Relaxed surfaces of Zr2TeGe (P63/mmc)

Miller indices refer to the conventional cell with roughly a = 3.9 Å, c = 13.9 Å. A slab's termination, or an adsorbate's site, needn't be the most stable one. Unless it was free, the lattice is the bulk crystal's, which may come from another functional.

A (10-10) slab (6 Ge, 6 Te and 12 Zr atoms), relaxed in RPBE:
24
Lattice="3.9948 0 0 0 13.9982 0 0 0 26.5321" pbc="T T F"
Ge 1.997 3.5 8.928
Zr 0 1.717 9.333
Zr 0 5.282 9.333
Te 1.997 7.529 9.437
Te 1.997 13.468 9.437
Zr 0 8.837 11.244
Zr 0 12.16 11.244
Ge 0 3.5 11.474
Zr 1.997 1.684 11.842
Zr 1.997 5.315 11.842
Ge 1.997 10.499 12.19
Te 0 0 13.266
Te 0 6.999 13.266
Ge 1.997 3.5 14.342
Zr 1.997 8.683 14.69
Zr 1.997 12.315 14.69
Ge 0 10.499 15.058
Zr 0 1.838 15.288
Zr 0 5.161 15.288
Te 1.997 0.53 17.095
Te 1.997 6.469 17.095
Zr 0 8.716 17.199
Zr 0 12.281 17.199
Ge 1.997 10.499 17.604

A (10-10) slab with N added as an adsorbate (12 Ge, 1 N, 12 Te and 24 Zr atoms), relaxed in RPBE with the first 38 atoms held:
49
Lattice="7.9897 0 0 0 13.9982 0 0 0 26.5321" pbc="T T F"
Ge 1.997 3.5 7.678
Ge 5.992 3.5 7.678
Zr 0 1.717 8.083
Zr 3.995 1.717 8.083
Zr 0 5.282 8.083
Zr 3.995 5.282 8.083
Te 1.997 7.529 8.187
Te 5.992 7.529 8.187
Te 1.997 13.468 8.187
Te 5.992 13.468 8.187
Zr 0 8.837 9.994
Zr 3.995 8.837 9.994
Zr 0 12.16 9.994
Zr 3.995 12.16 9.994
Ge 0 3.5 10.224
Ge 3.995 3.5 10.224
Zr 1.997 1.684 10.592
Zr 5.992 1.684 10.592
Zr 1.997 5.315 10.592
Zr 5.992 5.315 10.592
Ge 1.997 10.499 10.94
Ge 5.992 10.499 10.94
Te 0 0 12.016
Te 3.995 0 12.016
Te 0 6.999 12.016
Te 3.995 6.999 12.016
Ge 1.997 3.5 13.092
Ge 5.992 3.5 13.092
Zr 1.997 8.683 13.44
Zr 5.992 8.683 13.44
Zr 1.997 12.315 13.44
Zr 5.992 12.315 13.44
Ge 0 10.499 13.808
Ge 3.995 10.499 13.808
Zr 0 1.838 14.038
Zr 3.995 1.838 14.038
Zr 0 5.161 14.038
Zr 3.995 5.161 14.038
Ge 5.837 10.499 15.745
Te 6.045 0.441 15.856
Te 1.963 0.6 15.865
Te 1.963 6.4 15.865
Te 6.045 6.56 15.856
Zr 3.894 8.612 15.963
Zr 3.895 12.386 15.962
Zr 0.162 8.832 16.129
Zr 0.161 12.166 16.127
Ge 2.269 10.5 16.972
N 0.366 10.5 17.317

A (10-10) slab with N added as an adsorbate (12 Ge, 1 N, 12 Te and 24 Zr atoms), relaxed in RPBE with the first 38 atoms held:
49
Lattice="7.9897 0 0 0 13.9982 0 0 0 26.5321" pbc="T T F"
Ge 1.997 3.5 7.678
Ge 5.992 3.5 7.678
Zr 0 1.717 8.083
Zr 3.995 1.717 8.083
Zr 0 5.282 8.083
Zr 3.995 5.282 8.083
Te 1.997 7.529 8.187
Te 5.992 7.529 8.187
Te 1.997 13.468 8.187
Te 5.992 13.468 8.187
Zr 0 8.837 9.994
Zr 3.995 8.837 9.994
Zr 0 12.16 9.994
Zr 3.995 12.16 9.994
Ge 0 3.5 10.224
Ge 3.995 3.5 10.224
Zr 1.997 1.684 10.592
Zr 5.992 1.684 10.592
Zr 1.997 5.315 10.592
Zr 5.992 5.315 10.592
Ge 1.997 10.499 10.94
Ge 5.992 10.499 10.94
Te 0 0 12.016
Te 3.995 0 12.016
Te 0 6.999 12.016
Te 3.995 6.999 12.016
Ge 1.997 3.5 13.092
Ge 5.992 3.5 13.092
Zr 1.997 8.683 13.44
Zr 5.992 8.683 13.44
Zr 1.997 12.315 13.44
Zr 5.992 12.315 13.44
Ge 0 10.499 13.808
Ge 3.995 10.499 13.808
Zr 0 1.838 14.038
Zr 3.995 1.838 14.038
Zr 0 5.161 14.038
Zr 3.995 5.161 14.038
Te 5.992 0.294 15.838
Te 1.997 0.669 15.81
Te 1.997 6.458 15.798
Zr 4.094 8.581 15.932
Zr 7.891 8.581 15.932
Te 5.992 6.305 15.961
Ge 5.992 10.537 15.976
Zr 0.328 12.115 16.187
Zr 3.666 12.115 16.188
Ge 1.997 9.905 17.061
N 1.997 11.81 17.32

A (10-10) slab with N added as an adsorbate (12 Ge, 1 N, 12 Te and 24 Zr atoms), relaxed in RPBE with the first 38 atoms held:
49
Lattice="7.9897 0 0 0 13.9982 0 0 0 26.5321" pbc="T T F"
Ge 1.997 3.5 7.678
Ge 5.992 3.5 7.678
Zr 0 1.717 8.083
Zr 3.995 1.717 8.083
Zr 0 5.282 8.083
Zr 3.995 5.282 8.083
Te 1.997 7.529 8.187
Te 5.992 7.529 8.187
Te 1.997 13.468 8.187
Te 5.992 13.468 8.187
Zr 0 8.837 9.994
Zr 3.995 8.837 9.994
Zr 0 12.16 9.994
Zr 3.995 12.16 9.994
Ge 0 3.5 10.224
Ge 3.995 3.5 10.224
Zr 1.997 1.684 10.592
Zr 5.992 1.684 10.592
Zr 1.997 5.315 10.592
Zr 5.992 5.315 10.592
Ge 1.997 10.499 10.94
Ge 5.992 10.499 10.94
Te 0 0 12.016
Te 3.995 0 12.016
Te 0 6.999 12.016
Te 3.995 6.999 12.016
Ge 1.997 3.5 13.092
Ge 5.992 3.5 13.092
Zr 1.997 8.683 13.44
Zr 5.992 8.683 13.44
Zr 1.997 12.315 13.44
Zr 5.992 12.315 13.44
Ge 0 10.499 13.808
Ge 3.995 10.499 13.808
Zr 0 1.838 14.038
Zr 3.995 1.838 14.038
Zr 0 5.161 14.038
Zr 3.995 5.161 14.038
N 0.822 3.5 14.781
Te 5.994 0.521 15.836
Te 5.992 6.478 15.835
Te 2.055 0.452 15.852
Te 2.055 6.547 15.852
Zr 0.009 8.714 15.965
Zr 4.036 8.743 15.953
Zr 0.009 12.281 15.965
Zr 4.035 12.253 15.952
Ge 2.012 10.499 16.288
Ge 6.033 10.498 16.424

A (10-10) slab (12 Ge, 12 Te and 24 Zr atoms), relaxed in RPBE with the first 38 atoms held:
48
Lattice="7.9897 0 0 0 13.9982 0 0 0 26.5321" pbc="T T F"
Ge 1.997 3.5 7.678
Ge 5.992 3.5 7.678
Zr 0 1.717 8.083
Zr 3.995 1.717 8.083
Zr 0 5.282 8.083
Zr 3.995 5.282 8.083
Te 1.997 7.529 8.187
Te 5.992 7.529 8.187
Te 1.997 13.468 8.187
Te 5.992 13.468 8.187
Zr 0 8.837 9.994
Zr 3.995 8.837 9.994
Zr 0 12.16 9.994
Zr 3.995 12.16 9.994
Ge 0 3.5 10.224
Ge 3.995 3.5 10.224
Zr 1.997 1.684 10.592
Zr 5.992 1.684 10.592
Zr 1.997 5.315 10.592
Zr 5.992 5.315 10.592
Ge 1.997 10.499 10.94
Ge 5.992 10.499 10.94
Te 0 0 12.016
Te 3.995 0 12.016
Te 0 6.999 12.016
Te 3.995 6.999 12.016
Ge 1.997 3.5 13.092
Ge 5.992 3.5 13.092
Zr 1.997 8.683 13.44
Zr 5.992 8.683 13.44
Zr 1.997 12.315 13.44
Zr 5.992 12.315 13.44
Ge 0 10.499 13.808
Ge 3.995 10.499 13.808
Zr 0 1.838 14.038
Zr 3.995 1.838 14.038
Zr 0 5.161 14.038
Zr 3.995 5.161 14.038
Te 5.99 0.539 15.847
Te 5.99 6.462 15.847
Te 1.996 0.535 15.851
Te 1.996 6.465 15.851
Zr 3.993 8.711 15.947
Zr 7.987 8.71 15.947
Zr 3.994 12.287 15.946
Zr 7.987 12.289 15.946
Ge 1.995 10.5 16.334
Ge 5.991 10.499 16.343
